Relaxed structures: F-43m CdS(111)B on R-3c Ga2O3(0001)

4 cells of CdS(111)B on 3 of Ga2O3(0001), with [10-1] along [10-10]; the film is strained by +4.2% and +4.2% in the plane and −3.9% along its normal. The learned potential PET-MAD placed the film on the substrate, for up to three pairs of terminations. DFT then relaxed up to 6 Å on each side of the interface, with the rest of the substrate held and the rest of the film rigid, and the same atoms of each slab alone.

The interface (28 Cd, 48 Ga, 72 O and 28 S atoms), relaxed in r2SCAN+rVV10:
176
Lattice="0 8.6351 0 -7.4782 -4.3175 0 0 0 51.84" pbc="T T F"
Ga -2.493 -1.439 6.732
Ga -4.986 2.878 6.732
Ga 0 2.878 6.732
O -5.712 -1.377 6.866
O -3.431 0.06 6.867
O -5.817 1.317 6.868
O -0.831 1.317 6.868
O -3.219 2.94 6.866
O -5.924 4.377 6.867
O -0.939 4.377 6.867
O -3.324 5.635 6.868
O -0.726 7.258 6.866
Ga -4.987 -2.879 7.756
Ga -2.494 1.438 7.756
Ga -0.001 5.756 7.756
Ga -4.986 0 8.109
Ga -0.001 0 8.109
Ga -2.493 4.318 8.109
O -6.526 -2.884 9.107
O -4.22 -1.541 9.106
O -6.703 0.106 9.106
O -1.718 0.107 9.106
O -4.033 1.434 9.107
O -6.713 2.776 9.106
O -1.727 2.776 9.106
O -4.21 4.424 9.106
O -1.54 5.751 9.107
Ga -2.494 -1.439 9.963
Ga -4.986 2.879 9.963
Ga -0.001 2.879 9.963
Ga -4.986 -2.878 10.525
Ga -2.493 1.44 10.525
Ga 0 5.757 10.525
O -5.966 -1.439 11.356
O -3.249 -0.129 11.356
O -5.742 1.568 11.356
O -0.756 1.568 11.356
O -3.473 2.878 11.356
O -5.742 4.188 11.356
O -0.756 4.188 11.356
O -3.249 5.886 11.356
O -0.98 7.196 11.356
Ga -4.986 0 12.181
Ga 0 0 12.181
Ga -2.493 4.318 12.181
Ga -2.493 -1.439 12.769
Ga -4.986 2.878 12.769
Ga 0 2.878 12.769
O -6.722 -3.008 13.593
O -4.229 -1.31 13.593
O -6.498 0 13.593
O -1.513 0 13.593
O -4.229 1.31 13.593
O -6.722 3.008 13.593
O -1.736 3.008 13.593
O -4.005 4.318 13.593
O -1.736 5.628 13.593
Ga -4.986 -2.878 14.418
Ga -2.493 1.439 14.418
Ga 0 5.757 14.418
Ga -4.986 0 15.006
Ga 0 0 15.006
Ga -2.493 4.318 15.006
O -5.742 -1.568 15.83
O -3.249 0.129 15.83
O -5.966 1.439 15.83
O -0.98 1.439 15.83
O -3.249 2.749 15.83
O -5.742 4.447 15.83
O -0.756 4.447 15.83
O -3.473 5.757 15.83
O -0.756 7.067 15.83
Ga -2.493 -1.439 16.654
Ga -4.986 2.878 16.654
Ga 0 2.878 16.654
Ga -4.986 -2.878 17.243
Ga -2.493 1.439 17.243
Ga 0 5.757 17.243
O -6.726 -2.75 18.051
O -4.004 -1.436 18.051
O -6.727 -0.127 18.063
O -1.726 -0.132 18.067
O -4.237 1.561 18.067
O -6.497 2.872 18.063
O -1.515 2.889 18.067
O -4.226 4.185 18.051
O -1.732 5.889 18.063
Ga -4.99 -0.018 18.872
Ga -7.46 4.322 18.872
Ga -2.506 4.331 18.872
Ga -2.506 -1.411 19.475
Ga -4.954 2.877 19.475
Ga -0.016 2.852 19.475
O -5.763 -1.317 20.272
O -3.457 0.031 20.303
O -5.77 1.318 20.317
O -0.79 1.308 20.303
O -3.229 2.979 20.303
O -5.948 4.302 20.273
O -0.958 4.338 20.317
O -3.244 5.65 20.273
O -0.749 7.296 20.318
Ga -7.477 1.439 21.119
Ga -4.985 -2.878 21.245
Ga -2.492 1.439 21.319
Ga -5.031 0.018 21.647
Ga -7.47 4.269 21.647
Ga -2.454 4.349 21.647
O -6.511 -3.006 22.459
O -4.333 -1.493 22.459
O -4.111 4.499 22.459
O -6.746 0 22.6
O -1.638 0.113 22.572
O -4.068 1.362 22.572
O -6.597 2.793 22.601
O -1.771 2.842 22.572
O -1.612 5.843 22.6
Ga -2.666 -1.298 23.054
Ga -0.034 2.658 23.055
Ga -4.776 2.958 23.054
Cd 0.001 5.756 24.067
S -3.374 -0.904 25.38
S -0.02 1.855 25.382
S -4.083 3.376 25.381
Cd -2.493 1.44 26.078
Cd -5.853 -0.694 26.276
Cd -6.438 3.92 26.275
Cd -2.663 5.421 26.275
S -7.476 1.445 26.392
S -2.489 1.445 28.669
S -6.17 -0.734 28.806
S -6.24 3.664 28.804
S -2.536 5.721 28.804
Cd -4.982 -2.874 29.482
Cd -1.243 -0.715 29.482
Cd -4.982 1.444 29.482
Cd -1.243 3.603 29.482
S -4.983 -2.873 32.032
S -1.244 -0.715 32.032
S -4.983 1.444 32.032
S -1.244 3.603 32.032
Cd -7.475 -2.874 32.736
Cd -3.736 -0.715 32.736
Cd -7.475 1.444 32.736
Cd -3.736 3.603 32.736
S -7.475 -2.873 35.286
S -3.736 -0.715 35.286
S -7.475 1.444 35.286
S -3.736 3.603 35.286
Cd -6.229 -0.715 35.99
Cd -2.49 1.444 35.99
Cd -6.229 3.603 35.99
Cd -2.49 5.761 35.99
S -6.229 -0.715 38.54
S -2.49 1.444 38.54
S -6.229 3.603 38.54
S -2.49 5.762 38.54
Cd -4.982 -2.874 39.244
Cd -1.243 -0.715 39.244
Cd -4.982 1.444 39.244
Cd -1.243 3.603 39.244
S -4.981 -2.869 41.78
S -1.243 -0.708 41.794
S -4.979 1.456 41.78
S -1.246 3.612 41.781
Cd -3.734 3.612 42.447
Cd -7.462 -2.842 42.53
Cd -3.762 -0.707 42.528
Cd -7.458 1.427 42.535
S -3.736 3.625 45.033
S -7.433 -2.775 45.064
S -3.835 -0.7 45.064
Cd -2.423 1.332 45.116
S -7.428 1.385 45.07
Cd -6.375 3.624 45.122
Cd -2.413 5.913 45.124

The strained slab of F-43m CdS(111)B alone (28 Cd and 28 S atoms), relaxed in r2SCAN+rVV10:
56
Lattice="0 8.6351 0 -7.4782 -4.3175 0 0 0 33.6" pbc="T T F"
Cd -4.985 1.443 6.545
S -7.475 -2.872 7.237
S -3.798 -0.61 7.406
S -7.356 1.445 7.406
S -3.797 3.497 7.401
Cd -2.495 5.757 7.948
Cd -6.337 -0.899 8.245
Cd -2.278 1.439 8.242
Cd -6.339 3.785 8.242
S -2.488 5.763 10.529
S -6.229 -0.717 10.755
S -2.485 1.445 10.754
S -6.229 3.607 10.753
Cd -4.982 -2.874 11.393
Cd -1.243 -0.715 11.393
Cd -4.982 1.443 11.393
Cd -1.243 3.602 11.393
S -4.982 -2.874 13.943
S -1.243 -0.715 13.943
S -4.982 1.444 13.943
S -1.243 3.603 13.943
Cd -7.474 -2.874 14.647
Cd -3.735 -0.715 14.647
Cd -7.474 1.443 14.647
Cd -3.735 3.602 14.647
S -7.474 -2.874 17.197
S -3.735 -0.715 17.197
S -7.474 1.444 17.197
S -3.735 3.603 17.197
Cd -6.228 -0.715 17.901
Cd -2.489 1.443 17.901
Cd -6.228 3.602 17.901
Cd -2.489 5.761 17.901
S -6.228 -0.715 20.451
S -2.489 1.444 20.451
S -6.228 3.603 20.451
S -2.489 5.761 20.451
Cd -4.982 -2.874 21.155
Cd -1.243 -0.715 21.155
Cd -4.982 1.443 21.155
Cd -1.243 3.602 21.155
S -4.98 -2.87 23.691
S -1.242 -0.709 23.705
S -4.979 1.456 23.691
S -1.245 3.612 23.692
Cd -7.461 -2.843 24.441
Cd -3.761 -0.707 24.439
Cd -7.457 1.427 24.446
Cd -3.733 3.612 24.358
S -3.735 3.624 26.944
S -7.432 -2.776 26.975
S -3.834 -0.701 26.975
Cd -2.422 1.332 27.027
S -7.427 1.385 26.981
Cd -6.375 3.623 27.033
Cd -2.412 5.913 27.035

The interface (28 Cd, 48 Ga, 72 O and 28 S atoms), relaxed in r2SCAN+rVV10:
176
Lattice="0 8.6351 0 -7.4782 -4.3175 0 0 0 53.76" pbc="T T F"
Ga -2.493 -1.439 7.019
Ga -4.986 2.878 7.019
Ga 0 2.878 7.019
O -5.712 -1.377 7.153
O -3.431 0.06 7.154
O -5.817 1.317 7.155
O -0.831 1.317 7.155
O -3.219 2.94 7.153
O -5.924 4.377 7.154
O -0.939 4.377 7.154
O -3.324 5.635 7.155
O -0.726 7.258 7.153
Ga -4.987 -2.879 8.043
Ga -2.494 1.438 8.043
Ga -0.001 5.756 8.043
Ga -4.986 0 8.397
Ga -0.001 0 8.397
Ga -2.493 4.318 8.397
O -6.526 -2.884 9.394
O -4.22 -1.541 9.393
O -6.703 0.106 9.393
O -1.718 0.107 9.393
O -4.033 1.434 9.394
O -6.713 2.776 9.393
O -1.727 2.776 9.393
O -4.21 4.424 9.393
O -1.54 5.751 9.394
Ga -2.494 -1.439 10.25
Ga -4.986 2.879 10.25
Ga -0.001 2.879 10.25
Ga -4.986 -2.878 10.813
Ga -2.493 1.44 10.813
Ga 0 5.757 10.813
O -5.966 -1.439 11.644
O -3.249 -0.129 11.644
O -5.742 1.568 11.644
O -0.756 1.568 11.644
O -3.473 2.878 11.644
O -5.742 4.188 11.644
O -0.756 4.188 11.644
O -3.249 5.886 11.644
O -0.98 7.196 11.644
Ga -4.986 0 12.468
Ga 0 0 12.468
Ga -2.493 4.318 12.468
Ga -2.493 -1.439 13.056
Ga -4.986 2.878 13.056
Ga 0 2.878 13.056
O -6.722 -3.008 13.881
O -4.229 -1.31 13.881
O -6.498 0 13.881
O -1.513 0 13.881
O -4.229 1.31 13.881
O -6.722 3.008 13.881
O -1.736 3.008 13.881
O -4.005 4.318 13.881
O -1.736 5.628 13.881
Ga -4.986 -2.878 14.705
Ga -2.493 1.439 14.705
Ga 0 5.757 14.705
Ga -4.986 0 15.293
Ga 0 0 15.293
Ga -2.493 4.318 15.293
O -5.742 -1.568 16.117
O -3.249 0.129 16.117
O -5.966 1.439 16.117
O -0.98 1.439 16.117
O -3.249 2.749 16.117
O -5.742 4.447 16.117
O -0.756 4.447 16.117
O -3.473 5.757 16.117
O -0.756 7.067 16.117
Ga -2.493 -1.439 16.942
Ga -4.986 2.878 16.942
Ga 0 2.878 16.942
Ga -4.986 -2.878 17.53
Ga -2.493 1.439 17.53
Ga 0 5.757 17.53
O -6.727 -2.737 18.326
O -3.998 -1.441 18.337
O -4.239 1.559 18.345
O -6.51 2.875 18.349
O -4.235 4.184 18.339
O -6.73 -0.122 18.355
O -1.719 -0.137 18.357
O -1.515 2.894 18.36
O -1.733 5.878 18.356
Ga -7.456 -4.296 19.142
Ga -4.988 -0.018 19.154
Ga -2.515 4.326 19.165
Ga -4.996 2.863 19.757
Ga -0.013 2.897 19.764
Ga -2.478 7.186 19.761
O -5.753 -1.331 20.549
O -5.975 4.309 20.537
O -3.454 0.011 20.558
O -5.764 1.327 20.618
O -0.789 1.312 20.553
O -3.24 2.976 20.554
O -3.25 5.636 20.579
O -0.951 4.337 20.681
O -0.797 7.237 20.692
Ga -2.5 1.435 21.461
Ga -5.003 5.746 21.53
Ga -7.444 1.421 21.652
Ga -4.996 0.003 21.91
Ga -2.496 4.315 21.936
Ga -0.012 8.601 21.912
O -6.545 -2.974 22.739
O -4.299 -1.51 22.744
O -4.188 4.424 22.708
O -1.696 0.127 22.81
O -4.043 1.396 22.824
O -1.76 2.784 22.848
O -6.641 0.107 22.869
O -6.775 2.812 22.887
Ga -7.426 -1.484 23.24
O -1.695 5.602 23.153
Ga -2.574 -1.423 23.255
Ga -5.003 2.913 23.279
Cd -2.495 1.44 24.63
Cd -2.587 5.003 25.363
S -2.868 -0.966 25.526
S -0.086 2.413 25.52
S -4.366 3.143 25.501
Cd -5.276 -0.825 26.004
Cd -6.479 4.527 26.04
S -2.298 5.443 27.997
S -2.373 1.347 28.05
S -5.927 -0.72 28.4
S -6.302 3.627 28.355
Cd -4.733 1.557 28.908
Cd -1.059 3.341 28.894
Cd -4.712 5.639 28.943
Cd -1.394 7.794 28.895
S -4.86 1.364 31.445
S -1.12 3.523 31.445
S -4.86 5.682 31.445
S -1.12 7.841 31.445
Cd -7.352 -2.954 32.15
Cd -3.613 -0.795 32.15
Cd -7.352 1.364 32.15
Cd -3.613 3.523 32.15
S -7.352 -2.953 34.7
S -3.613 -0.794 34.7
S -7.352 1.364 34.7
S -3.613 3.523 34.7
Cd -6.106 -0.795 35.404
Cd -2.367 1.364 35.404
Cd -6.106 3.523 35.404
Cd -2.367 5.681 35.404
S -6.106 -0.794 37.954
S -2.367 1.364 37.954
S -6.106 3.523 37.954
S -2.367 5.682 37.954
Cd -4.859 1.364 38.658
Cd -1.12 3.523 38.658
Cd -4.859 5.681 38.658
Cd -1.12 7.84 38.658
S -4.86 1.364 41.208
S -1.12 3.523 41.208
S -4.86 5.682 41.208
S -1.12 7.841 41.208
Cd -3.615 -0.792 41.801
Cd -7.348 1.363 41.802
Cd -3.614 3.52 41.804
Cd -7.353 -2.954 42.229
S -3.584 -0.84 44.334
S -7.411 1.372 44.332
S -3.581 3.586 44.335
Cd -2.362 5.692 44.428
S -7.355 -2.943 44.84
Cd -5.965 -0.539 45.319
Cd -2.677 1.373 45.324
Cd -5.961 3.284 45.306
S -4.872 1.368 46.754

The strained slab of F-43m CdS(111)B alone (28 Cd and 28 S atoms), relaxed in r2SCAN+rVV10:
56
Lattice="0 8.6351 0 -7.4782 -4.3175 0 0 0 35.84" pbc="T T F"
S -7.421 -2.951 6.945
S -3.607 -0.745 6.946
S -3.607 3.484 6.945
Cd -5.851 -1.267 7.837
Cd -2.386 1.368 7.799
Cd -5.851 4 7.839
Cd -2.936 5.686 7.837
S -6.132 -0.777 10.311
S -6.133 3.512 10.312
S -2.368 5.687 10.31
S -2.385 1.369 10.359
Cd -4.857 1.366 11.029
Cd -1.15 3.508 11.029
Cd -1.151 7.862 11.029
Cd -4.879 5.684 11.065
S -4.875 1.37 13.576
S -1.136 3.529 13.576
S -4.875 5.688 13.576
S -1.136 7.847 13.576
Cd -7.368 -2.948 14.28
Cd -3.629 -0.789 14.28
Cd -7.368 1.37 14.28
Cd -3.629 3.529 14.28
S -7.368 -2.947 16.83
S -3.629 -0.789 16.83
S -7.368 1.37 16.83
S -3.629 3.529 16.83
Cd -6.122 -0.789 17.534
Cd -2.383 1.37 17.534
Cd -6.122 3.528 17.534
Cd -2.383 5.687 17.534
S -6.122 -0.788 20.084
S -2.383 1.37 20.084
S -6.122 3.529 20.084
S -2.383 5.688 20.084
Cd -4.875 1.37 20.788
Cd -1.136 3.528 20.788
Cd -4.875 5.687 20.788
Cd -1.136 7.846 20.788
S -4.875 1.37 23.338
S -1.136 3.529 23.338
S -4.875 5.688 23.338
S -1.136 7.847 23.338
Cd -3.631 -0.786 23.932
Cd -7.364 1.369 23.933
Cd -3.63 3.526 23.934
Cd -7.369 -2.948 24.359
S -3.6 -0.835 26.465
S -7.426 1.378 26.463
S -3.597 3.592 26.466
Cd -2.378 5.698 26.559
S -7.371 -2.937 26.971
Cd -5.977 3.29 27.437
Cd -5.981 -0.533 27.45
Cd -2.693 1.379 27.454
S -4.888 1.374 28.885
